Relaxed structures from a DFT study of the recoil ejection of O from the surface of a rearranged form of bare β-Ga2O3(010)

They can include metastable forms, forms that only their symmetry keeps from distorting, and reference structures, such as a clean host or a free molecule. Many lattices were held, and may come from another functional. Learned potentials proposed many of the starting structures, and made any amorphous part.

A slab (48 Ga and 72 O atoms), relaxed in r2SCAN with the first 40 atoms held:
120
Lattice="11.595 0 0 -2.9132 11.8541 0 0 0 23.2" pbc="T T F"
O 1.456 0.069 2.014
O 7.253 0.069 2.014
O 1.499 3.641 2.036
O 7.296 3.641 2.036
O 4.134 3.983 2
O 9.931 3.983 2
O -1.263 7.878 2
O 4.535 7.878 2
O 1.372 8.219 2.036
O 7.17 8.219 2.036
O 1.415 11.791 2.014
O 7.213 11.791 2.014
Ga 1.415 1.8 2.404
Ga 7.213 1.8 2.404
Ga -0.049 4.481 2.366
Ga 5.748 4.481 2.366
Ga 2.92 7.38 2.366
Ga 8.718 7.38 2.366
Ga 1.456 10.06 2.404
Ga 7.253 10.06 2.404
Ga 4.34 0.983 3.488
Ga 10.137 0.983 3.488
Ga 3.006 4.064 3.47
Ga 8.803 4.064 3.47
Ga -0.135 7.796 3.471
Ga 5.663 7.796 3.471
Ga -1.469 10.877 3.488
Ga 4.329 10.877 3.488
O 0.099 5.854 3.574
O 5.896 5.854 3.574
O 2.772 6.006 3.574
O 8.57 6.006 3.574
O 0.068 2.008 3.723
O 5.866 2.008 3.723
O 2.818 2.07 3.684
O 8.616 2.07 3.684
O 0.053 9.79 3.684
O 5.85 9.79 3.684
O 2.803 9.852 3.723
O 8.6 9.852 3.723
O 4.309 0.031 5.127
O 10.106 0.031 5.127
O 4.176 4.099 5.084
O 9.974 4.099 5.084
O -1.303 7.763 5.086
O 4.494 7.763 5.087
O -1.435 11.828 5.128
O 4.363 11.828 5.128
Ga 1.353 1.906 5.201
Ga 7.15 1.906 5.201
O 1.58 3.893 5.152
O 7.378 3.893 5.152
Ga 0.017 4.921 5.203
Ga 5.814 4.921 5.203
Ga 2.857 6.94 5.203
Ga 8.654 6.94 5.203
O 1.292 7.968 5.154
O 7.089 7.967 5.154
Ga 1.515 9.952 5.204
Ga 7.312 9.952 5.204
O 2.785 2.077 6.63
O 8.582 2.076 6.63
Ga 3.049 4.078 6.639
Ga 8.847 4.077 6.639
Ga -0.18 7.784 6.644
Ga 5.617 7.783 6.644
O 0.084 9.783 6.635
O 5.881 9.783 6.635
Ga 4.356 1.058 6.675
Ga 10.154 1.058 6.675
O 0.143 1.971 6.697
O 5.941 1.971 6.697
O 2.724 9.893 6.702
O 8.522 9.893 6.702
Ga -1.487 10.803 6.677
Ga 4.311 10.803 6.677
O 0.047 5.887 6.751
O 5.845 5.887 6.751
O 2.829 5.975 6.752
O 8.626 5.975 6.752
Ga 1.437 1.906 8.086
Ga 7.234 1.906 8.086
O 4.255 3.841 8.141
O 10.052 3.841 8.141
O -1.382 8.015 8.146
O 4.415 8.016 8.146
Ga 1.43 9.961 8.093
Ga 7.228 9.961 8.093
O 4.332 0.027 8.205
O 10.13 0.027 8.205
O -1.467 11.84 8.203
O 4.331 11.84 8.203
O 1.555 3.804 8.307
O 7.353 3.804 8.307
Ga 0.002 4.87 8.332
Ga 5.799 4.87 8.332
Ga 2.869 6.988 8.337
Ga 8.666 6.988 8.337
O 1.319 8.06 8.317
O 7.116 8.06 8.317
Ga 2.888 0.008 9.422
Ga 8.685 0.008 9.422
O 2.507 1.825 9.691
O 8.305 1.826 9.691
Ga 3.081 3.821 9.69
Ga 8.878 3.821 9.69
O 2.87 5.815 9.69
O 8.668 5.815 9.689
O 0.009 6.038 9.69
O 5.806 6.038 9.69
Ga -0.206 8.036 9.692
Ga 5.591 8.036 9.692
O 0.354 10.043 9.691
O 6.151 10.043 9.691
Ga 4.338 5.926 10.926
Ga 10.135 5.926 10.926
O 4.045 4.136 11.218
O 9.843 4.136 11.218
O -1.171 7.716 11.22
O 4.627 7.716 11.22
